Relaxed structures: P21/c Ag2SiS3(001) on P63/mmc InGaO3(10-12)

2 cells of Ag2SiS3(001) on 2 of InGaO3(10-12), with [100] along [1-210]; the film is strained by +0.8% and +0.8% in the plane and −1.1% along its normal. The learned potential PET-MAD placed the film on the substrate, for up to three pairs of terminations. DFT then relaxed up to 6 Å on each side of the interface, with the rest of the substrate held and the rest of the film rigid, and the same atoms of each slab alone.

The interface (32 Ag, 28 Ga, 28 In, 84 O, 48 S and 16 Si atoms), relaxed in r2SCAN+rVV10:
236
Lattice="6.643 0 0 0 13.3323 0 0 0 56" pbc="T T F"
O 1.644 6.358 7.42
O 4.965 6.358 7.42
O 1.664 2.352 7.705
O 4.986 2.352 7.705
O 3.318 10.963 8.192
O 6.639 10.963 8.192
Ga 0.003 2.117 8.366
Ga 3.325 2.117 8.366
In 3.307 5.934 8.464
In 6.628 5.934 8.464
In 1.659 12.188 8.844
In 4.98 12.188 8.844
O -0.001 0.28 9.019
O 3.321 0.28 9.019
Ga 0 9.484 9.312
Ga 3.322 9.484 9.312
O 3.319 7.758 9.886
O 6.641 7.758 9.886
O 0.001 3.117 10.006
O 3.323 3.117 10.006
O 1.665 5.364 9.984
O 4.987 5.364 9.984
O 1.662 10.02 10.069
O 4.983 10.02 10.069
Ga 1.662 3.62 10.806
Ga 4.984 3.62 10.806
O 1.662 12.451 10.993
O 4.983 12.451 10.993
In 0.001 0.505 11.286
In 3.322 0.505 11.286
In 1.659 7.049 11.256
In 4.981 7.049 11.256
O 1.663 1.823 11.695
O 4.984 1.823 11.695
Ga 1.661 10.677 11.848
Ga 4.983 10.677 11.848
O 1.661 8.874 12.542
O 4.982 8.874 12.542
O 1.66 4.423 12.583
O 4.982 4.423 12.583
O 0 6.609 12.578
O 3.321 6.609 12.578
O 0.001 11.049 12.641
O 3.322 11.049 12.641
O 0 0.339 13.472
O 3.322 0.339 13.472
Ga 0 4.827 13.451
Ga 3.322 4.827 13.451
In 1.661 1.701 13.883
In 4.982 1.701 13.883
In 0 8.367 13.883
In 3.322 8.367 13.883
O 0 3.063 14.295
O 3.322 3.063 14.295
Ga 0 11.907 14.316
Ga 3.322 11.907 14.316
O 0 5.655 15.181
O 3.322 5.655 15.181
O 1.661 7.832 15.202
O 4.982 7.832 15.202
O 0 10.143 15.16
O 3.322 10.143 15.16
O 1.661 12.321 15.181
O 4.982 12.321 15.181
Ga 1.661 6.069 16.046
Ga 4.982 6.069 16.046
O 1.661 1.58 16.067
O 4.982 1.58 16.067
In 0 2.942 16.478
In 3.322 2.942 16.478
In 1.661 9.608 16.478
In 4.982 9.608 16.478
O 1.661 4.305 16.89
O 4.982 4.305 16.89
Ga 1.661 13.148 16.911
Ga 4.982 13.148 16.911
O 0 0.23 17.776
O 3.322 0.23 17.776
O 1.661 6.896 17.776
O 4.982 6.896 17.776
O 0 9.074 17.797
O 3.322 9.074 17.797
O 1.661 11.385 17.755
O 4.982 11.385 17.755
Ga 0 7.31 18.641
Ga 3.322 7.31 18.641
O 0 2.821 18.662
O 3.322 2.821 18.662
In 1.661 4.184 19.073
In 4.982 4.184 19.073
In 0 10.85 19.073
In 3.322 10.85 19.073
Ga 0 1.057 19.506
Ga 3.322 1.057 19.506
O 0 5.546 19.484
O 3.322 5.546 19.484
O 0.003 8.138 20.339
O 3.324 8.145 20.337
O 1.661 1.482 20.362
O 4.981 1.484 20.35
O 1.661 10.332 20.402
O 4.982 10.331 20.4
O 0.003 12.615 20.392
O 3.317 12.608 20.389
Ga 1.662 8.539 21.147
Ga 4.987 8.54 21.144
O 1.642 4.08 21.298
O 5 4.08 21.297
In 3.321 5.428 21.676
In 0.004 5.461 21.67
In 1.665 12.108 21.711
In 4.978 12.104 21.699
O 4.979 6.797 22.044
Ga 1.668 2.282 22.117
Ga 4.969 2.276 22.108
O 1.669 6.803 22.055
O 1.708 0.523 22.922
O 4.928 0.51 22.89
O 3.321 2.728 22.948
O 1.661 9.315 22.871
O 5.001 9.3 22.877
O 6.636 2.617 23.001
O 6.635 11.524 23.121
O 3.331 11.505 23.166
Ga 3.329 9.734 23.658
Ga 0.014 9.765 23.703
O 3.32 5.557 23.948
O 0.01 5.539 23.964
In 4.986 6.987 24.218
In 6.627 0.156 24.278
In 1.677 6.977 24.251
In 3.308 0.014 24.442
Ga 6.621 3.735 24.564
Ga 3.328 3.756 24.555
O 0.012 8.216 24.73
O 3.333 8.248 24.745
O 1.661 3.398 25.201
O 4.967 3.49 25.239
O 1.574 13.015 25.496
O 5.028 13.263 25.532
Ag 0.952 11.404 26.806
Ag 1.411 4.206 27.449
S 3.09 5.954 27.495
S 6.107 9.758 27.683
Ag 5.537 13.261 27.696
S 6.094 2.731 27.839
S 3.19 12.236 28.039
Ag 5.306 5.066 28.351
S 2.618 8.976 29.211
S 2.646 2.215 29.299
Si 2.427 6.84 29.314
Si 0.473 8.956 29.352
S 0.26 6.778 29.504
Si 2.507 0.057 29.624
Si 0.475 2.177 29.586
Ag 4.713 11.019 29.665
S 0.33 0.012 29.803
Ag 4.035 3.745 30.786
S 3.41 6.145 31.052
S 6.369 9.834 31.127
S 6.45 3.15 31.3
S 3.502 12.729 31.355
Ag 4.941 1.347 32.33
Ag 1.508 4.67 32.293
Ag 4.941 8.013 32.33
Ag 1.508 11.337 32.293
S 2.989 2.814 33.396
S 2.989 9.48 33.396
S 0.03 6.477 33.462
S 0.03 13.143 33.462
Ag 2.443 0.406 33.935
Ag 2.443 7.073 33.935
S 6.139 3.318 34.898
S 6.139 9.984 34.898
Si 3.974 3.442 35.14
Si 3.974 10.108 35.14
Si 6.045 5.47 35.184
Si 6.045 12.136 35.184
S 3.88 5.593 35.425
S 3.88 12.259 35.425
Ag 0.937 1.835 36.385
Ag 0.937 8.501 36.385
S 3.348 2.429 36.859
S 0.388 6.094 36.93
S 3.348 9.095 36.859
S 0.388 12.76 36.93
Ag 5.08 0.906 37.994
Ag 1.872 4.228 38.032
Ag 5.08 7.572 37.994
Ag 1.872 10.894 38.032
S 6.556 2.766 39.09
S 6.556 9.432 39.09
S 3.592 5.772 39.158
S 3.592 12.438 39.158
Ag 6.004 5.171 39.63
Ag 6.004 11.837 39.63
S 3.06 2.262 40.601
S 3.06 8.928 40.601
Si 0.894 2.136 40.837
Si 0.894 8.803 40.837
Si 2.969 0.11 40.883
Si 2.969 6.776 40.883
S 0.802 6.651 41.121
S 0.802 13.317 41.121
Ag 4.493 3.743 42.091
Ag 4.493 10.409 42.091
S 0.267 3.147 42.558
S 3.95 6.151 42.631
S 0.267 9.814 42.558
S 3.95 12.817 42.631
Ag 5.433 1.347 43.73
Ag 2 4.67 43.692
Ag 5.433 8.013 43.73
Ag 2 11.337 43.692
S 0.496 6.474 44.839
S 0.496 13.14 44.839
S 3.489 2.828 44.856
S 3.489 9.494 44.856
Ag 2.907 0.409 45.188
Ag 2.907 7.075 45.188
S 6.609 3.402 46.37
S 6.609 10.068 46.37
Si 4.45 3.496 46.608
Si 6.49 5.554 46.61
Si 4.45 10.162 46.608
Si 6.49 12.22 46.61
S 4.31 5.654 46.755
S 4.31 12.32 46.755
Ag 1.612 1.749 47.549
Ag 1.612 8.415 47.549
S 3.761 2.691 48.414
S 0.721 6.21 48.4
S 3.761 9.357 48.414
S 0.721 12.876 48.4
Ag 5.499 1.067 48.536
Ag 5.499 7.733 48.536

The strained slab of P21/c Ag2SiS3(001) alone (32 Ag, 48 S and 16 Si atoms), relaxed in r2SCAN+rVV10:
96
Lattice="6.643 0 0 0 13.3323 0 0 0 34.56" pbc="T T F"
Ag 1.377 4.383 6.734
Ag 1.377 11.05 6.734
S 6.162 2.832 6.888
S 3.148 5.977 6.899
S 6.161 9.501 6.888
S 3.148 12.644 6.9
Ag 5.318 5.062 7.733
Ag 5.319 11.731 7.735
S 2.59 2.299 8.54
S 2.589 8.965 8.539
Si 2.462 0.132 8.702
Si 0.407 2.209 8.683
Si 2.461 6.798 8.701
Si 0.406 8.876 8.682
S 0.297 0.048 8.943
S 0.296 6.714 8.94
Ag 3.975 3.729 10.088
Ag 3.975 10.394 10.087
S 6.398 3.148 10.445
S 6.399 9.813 10.445
S 3.421 6.15 10.464
S 3.422 12.815 10.465
Ag 4.905 1.337 11.597
Ag 1.472 4.661 11.559
Ag 4.905 8.003 11.597
Ag 1.472 11.327 11.559
S 2.953 2.804 12.662
S 6.637 6.467 12.728
S 2.953 9.47 12.662
S 6.637 13.133 12.728
Ag 2.408 0.397 13.201
Ag 2.408 7.063 13.201
S 6.103 3.308 14.165
S 6.103 9.974 14.165
Si 3.938 3.432 14.406
Si 3.938 10.098 14.406
Si 6.009 5.46 14.45
Si 6.009 12.126 14.45
S 3.844 5.583 14.692
S 3.844 12.249 14.692
Ag 0.901 1.825 15.651
Ag 0.901 8.491 15.651
S 3.312 2.419 16.125
S 3.312 9.085 16.125
S 0.352 6.084 16.196
S 0.352 12.75 16.196
Ag 5.044 0.896 17.26
Ag 1.836 4.218 17.298
Ag 5.044 7.562 17.26
Ag 1.836 10.885 17.298
S 6.52 2.756 18.356
S 3.557 5.762 18.424
S 6.52 9.422 18.356
S 3.557 12.428 18.424
Ag 5.968 5.161 18.896
Ag 5.968 11.827 18.896
S 3.024 2.252 19.867
S 3.024 8.918 19.867
Si 2.933 0.1 20.149
Si 0.858 2.127 20.103
Si 2.933 6.766 20.149
Si 0.858 8.793 20.103
S 0.766 6.641 20.387
S 0.766 13.307 20.387
Ag 4.457 3.734 21.357
Ag 4.457 10.4 21.357
S 0.231 3.138 21.824
S 0.231 9.804 21.824
S 3.914 6.141 21.897
S 3.914 12.807 21.897
Ag 5.397 1.337 22.996
Ag 1.964 4.661 22.958
Ag 5.397 8.003 22.996
Ag 1.964 11.327 22.958
S 3.453 2.818 24.123
S 0.46 6.464 24.106
S 3.453 9.484 24.123
S 0.46 13.13 24.106
Ag 2.871 0.399 24.454
Ag 2.871 7.065 24.454
S 6.573 3.392 25.636
S 6.573 10.058 25.636
Si 4.414 3.486 25.874
Si 6.454 5.544 25.876
Si 4.414 10.152 25.874
Si 6.454 12.211 25.876
S 4.274 5.644 26.021
S 4.274 12.311 26.021
Ag 1.576 1.739 26.815
Ag 1.576 8.405 26.815
S 3.725 2.681 27.68
S 0.685 6.2 27.666
S 3.725 9.347 27.68
S 0.685 12.866 27.666
Ag 5.463 1.057 27.802
Ag 5.463 7.724 27.802

The interface (32 Ag, 28 Ga, 28 In, 84 O, 48 S and 16 Si atoms), relaxed in r2SCAN+rVV10:
236
Lattice="6.643 0 0 0 13.3323 0 0 0 56" pbc="T T F"
O 1.644 6.358 7.429
O 4.965 6.358 7.429
O 1.664 2.352 7.714
O 4.986 2.352 7.714
O 3.318 10.963 8.201
O 6.639 10.963 8.201
Ga 0.003 2.117 8.375
Ga 3.325 2.117 8.375
In 3.307 5.934 8.473
In 6.628 5.934 8.473
In 1.659 12.188 8.853
In 4.98 12.188 8.853
O -0.001 0.28 9.027
O 3.321 0.28 9.027
Ga 0 9.484 9.321
Ga 3.322 9.484 9.321
O 3.319 7.758 9.895
O 6.641 7.758 9.895
O 0.001 3.117 10.015
O 3.323 3.117 10.015
O 1.665 5.364 9.993
O 4.987 5.364 9.993
O 1.662 10.02 10.078
O 4.983 10.02 10.078
Ga 1.662 3.62 10.815
Ga 4.984 3.62 10.815
O 1.662 12.451 11.002
O 4.983 12.451 11.002
In 0.001 0.505 11.295
In 3.322 0.505 11.295
In 1.659 7.049 11.265
In 4.981 7.049 11.265
O 1.663 1.823 11.704
O 4.984 1.823 11.704
Ga 1.661 10.677 11.857
Ga 4.983 10.677 11.857
O 1.66 4.423 12.592
O 4.982 4.423 12.592
O 0 6.609 12.587
O 3.321 6.609 12.587
O 1.661 8.874 12.551
O 4.982 8.874 12.551
O 0.001 11.049 12.65
O 3.322 11.049 12.65
O 0 0.339 13.481
O 3.322 0.339 13.481
Ga 0 4.827 13.46
Ga 3.322 4.827 13.46
In 1.661 1.701 13.892
In 4.982 1.701 13.892
In 0 8.367 13.892
In 3.322 8.367 13.892
O 0 3.063 14.303
O 3.322 3.063 14.303
Ga 0 11.907 14.325
Ga 3.322 11.907 14.325
O 0 5.655 15.19
O 3.322 5.655 15.19
O 1.661 7.832 15.211
O 4.982 7.832 15.211
O 0 10.143 15.168
O 3.322 10.143 15.168
O 1.661 12.321 15.19
O 4.982 12.321 15.19
O 1.661 1.58 16.076
O 4.982 1.58 16.076
Ga 1.661 6.069 16.055
Ga 4.982 6.069 16.055
In 0 2.942 16.487
In 3.322 2.942 16.487
In 1.661 9.608 16.487
In 4.982 9.608 16.487
O 1.661 4.305 16.898
O 4.982 4.305 16.898
Ga 1.661 13.148 16.92
Ga 4.982 13.148 16.92
O 0 0.23 17.785
O 3.322 0.23 17.785
O 1.661 6.896 17.785
O 4.982 6.896 17.785
O 0 9.074 17.806
O 3.322 9.074 17.806
O 1.661 11.385 17.763
O 4.982 11.385 17.763
Ga 0 7.31 18.65
Ga 3.322 7.31 18.65
O 0 2.821 18.671
O 3.322 2.821 18.671
In 1.661 4.184 19.082
In 4.982 4.184 19.082
In 0 10.85 19.082
In 3.322 10.85 19.082
Ga 0 1.057 19.515
Ga 3.322 1.057 19.515
O 0 5.546 19.493
O 3.322 5.546 19.493
O 0.006 8.134 20.35
O 3.323 8.138 20.349
O 1.66 1.479 20.366
O 4.982 1.484 20.355
O 1.662 10.325 20.414
O 4.981 10.326 20.409
O 0.003 12.61 20.396
O 3.316 12.605 20.39
Ga 4.988 8.531 21.146
Ga 1.664 8.527 21.158
O 1.642 4.083 21.296
O 5.003 4.082 21.297
In 0.007 5.439 21.693
In 3.321 5.411 21.693
In 1.665 12.111 21.714
In 4.974 12.113 21.703
Ga 1.662 2.281 22.129
Ga 4.977 2.279 22.125
O 1.669 6.793 22.084
O 4.983 6.786 22.056
O 1.705 0.515 22.915
O 4.931 0.51 22.888
O 3.319 2.746 22.922
O 1.665 9.3 22.883
O 5 9.284 22.878
O 6.641 2.641 23.003
O 6.631 11.511 23.129
O 3.331 11.514 23.175
Ga 3.333 9.748 23.65
Ga 0.011 9.755 23.686
O 0.009 5.534 24.011
O 3.332 5.561 23.989
In 4.996 6.974 24.22
In 6.614 0.149 24.277
In 1.68 6.972 24.284
In 3.278 0.036 24.474
Ga 0.01 3.718 24.637
Ga 3.308 3.737 24.568
O 0.01 8.236 24.762
O 3.347 8.281 24.766
O 1.679 3.361 25.211
O 4.958 3.371 25.191
O 1.54 13.068 25.516
O 5.014 13.307 25.544
Ag 5.028 1.619 27.218
Ag 4.687 8.51 27.165
Ag 0.565 12.8 27.537
S 3.145 6.599 27.551
S 6.267 10.338 27.554
S 6.309 3.654 27.764
S 3.445 13.163 28.081
Ag 5.417 5.875 28.408
S 2.706 9.731 29.208
S 2.811 3.092 29.262
Si 0.552 9.638 29.328
Si 2.562 7.583 29.352
Si 0.642 3.014 29.481
S 0.405 7.475 29.609
Ag 4.932 11.938 29.635
S 0.534 0.838 29.725
Si 2.713 0.957 29.674
Ag 4.202 4.534 30.822
S 6.486 10.633 31.048
S 3.589 6.947 31.078
S 6.623 3.919 31.251
S 3.642 0.24 31.413
Ag 5.081 2.158 32.32
Ag 1.648 5.481 32.282
Ag 5.081 8.824 32.32
Ag 1.648 12.148 32.282
S 3.129 3.625 33.386
S 3.129 10.291 33.386
S 0.171 0.622 33.451
S 0.171 7.288 33.451
Ag 2.584 1.218 33.925
Ag 2.584 7.884 33.925
S 6.279 4.129 34.888
S 6.279 10.795 34.888
Si 4.114 4.253 35.13
Si 4.114 10.919 35.13
Si 6.186 6.281 35.174
Si 6.186 12.947 35.174
S 4.02 6.404 35.415
S 4.02 13.07 35.415
Ag 1.077 2.646 36.375
Ag 1.077 9.312 36.375
S 3.488 3.24 36.849
S 3.488 9.906 36.849
S 0.528 0.238 36.919
S 0.528 6.905 36.919
Ag 5.22 1.717 37.984
Ag 2.012 5.039 38.022
Ag 5.22 8.383 37.984
Ag 2.012 11.706 38.022
S 0.053 3.577 39.079
S 3.733 6.583 39.148
S 0.053 10.243 39.079
S 3.733 13.249 39.148
Ag 6.144 5.982 39.62
Ag 6.144 12.648 39.62
S 3.2 3.073 40.59
S 3.2 9.739 40.59
Si 1.034 2.947 40.827
Si 1.034 9.614 40.827
Si 3.109 0.921 40.873
Si 3.109 7.587 40.873
S 0.942 0.796 41.11
S 0.942 7.462 41.11
Ag 4.633 4.554 42.081
Ag 4.633 11.221 42.081
S 0.407 3.959 42.547
S 0.407 10.625 42.547
S 4.09 0.296 42.62
S 4.09 6.962 42.62
Ag 5.573 2.158 43.719
Ag 2.14 5.481 43.682
Ag 5.573 8.824 43.719
Ag 2.14 12.148 43.682
S 3.607 3.635 44.793
S 3.607 10.301 44.793
S 0.637 0.61 44.881
S 0.637 7.276 44.881
Ag 3.063 1.217 45.173
Ag 3.063 7.883 45.173
S 0.052 4.152 46.346
S 0.052 10.819 46.346
Si 4.545 4.275 46.564
Si 6.608 6.314 46.625
Si 4.545 10.942 46.564
Si 6.608 12.98 46.625
S 4.444 6.45 46.748
S 4.444 13.116 46.748
Ag 1.666 2.46 47.521
Ag 1.666 9.126 47.521
S 3.88 3.356 48.327
S 3.88 10.022 48.327
S 0.749 0.307 48.452
Ag 2.367 5.224 48.519
S 0.749 6.973 48.452
Ag 2.367 11.891 48.519

The strained slab of P21/c Ag2SiS3(001) alone (32 Ag, 48 S and 16 Si atoms), relaxed in r2SCAN+rVV10:
96
Lattice="6.643 0 0 0 13.3323 0 0 0 34.56" pbc="T T F"
Ag 4.797 1.866 6.74
Ag 4.795 8.533 6.74
S 6.4 3.635 6.835
S 6.399 10.302 6.835
S 3.272 6.662 6.971
S 3.273 13.327 6.971
Ag 5.515 5.803 7.741
Ag 5.517 12.47 7.744
S 2.721 3.106 8.541
S 2.72 9.773 8.54
Si 2.63 0.93 8.736
Si 0.548 2.98 8.661
Si 2.628 7.597 8.735
Si 0.547 9.646 8.66
S 0.471 0.815 8.952
S 0.469 7.481 8.951
Ag 4.104 4.536 10.093
Ag 4.102 11.201 10.093
S 6.528 3.945 10.408
S 6.528 10.611 10.408
S 3.572 0.294 10.51
S 3.571 6.961 10.51
Ag 5.03 2.152 11.598
Ag 1.597 5.476 11.561
Ag 5.03 8.819 11.598
Ag 1.597 12.142 11.561
S 0.12 0.616 12.73
S 3.078 3.619 12.664
S 0.12 7.282 12.73
S 3.078 10.286 12.664
Ag 2.533 1.212 13.203
Ag 2.533 7.878 13.203
S 6.228 4.124 14.166
S 6.228 10.79 14.166
Si 4.063 4.248 14.408
Si 4.063 10.914 14.408
Si 6.135 6.276 14.452
Si 6.135 12.942 14.452
S 3.969 6.398 14.693
S 3.969 13.064 14.693
Ag 1.026 2.64 15.653
Ag 1.026 9.306 15.653
S 3.437 3.234 16.127
S 3.437 9.9 16.127
S 0.477 0.233 16.198
S 0.477 6.899 16.198
Ag 5.169 1.711 17.262
Ag 1.961 5.034 17.3
Ag 5.169 8.377 17.262
Ag 1.961 11.7 17.3
S 0.002 3.571 18.357
S 3.682 6.577 18.426
S 0.002 10.237 18.357
S 3.682 13.243 18.426
Ag 6.093 5.976 18.898
Ag 6.093 12.643 18.898
S 3.149 3.068 19.869
S 3.149 9.734 19.869
Si 0.983 2.942 20.105
Si 0.983 9.608 20.105
Si 3.058 0.915 20.151
Si 3.058 7.582 20.151
S 0.891 0.791 20.388
S 0.891 7.457 20.388
Ag 4.582 4.549 21.359
Ag 4.582 11.215 21.359
S 0.356 3.953 21.826
S 0.356 10.619 21.826
S 4.039 0.29 21.898
S 4.039 6.957 21.898
Ag 5.522 2.152 22.998
Ag 2.089 5.476 22.96
Ag 5.522 8.819 22.998
Ag 2.089 12.142 22.96
S 3.556 3.629 24.071
S 3.556 10.296 24.071
S 0.586 0.605 24.159
S 0.586 7.271 24.159
Ag 3.012 1.212 24.451
Ag 3.012 7.878 24.451
S 0.001 4.147 25.624
S 0.001 10.813 25.624
Si 4.494 4.27 25.842
Si 4.494 10.936 25.842
Si 6.557 6.308 25.904
Si 6.557 12.974 25.904
S 4.393 6.444 26.026
S 4.393 13.11 26.026
Ag 1.615 2.454 26.799
Ag 1.615 9.12 26.799
S 3.829 3.35 27.605
S 3.829 10.017 27.605
S 0.698 0.302 27.73
S 0.698 6.968 27.73
Ag 2.316 5.219 27.797
Ag 2.316 11.885 27.797
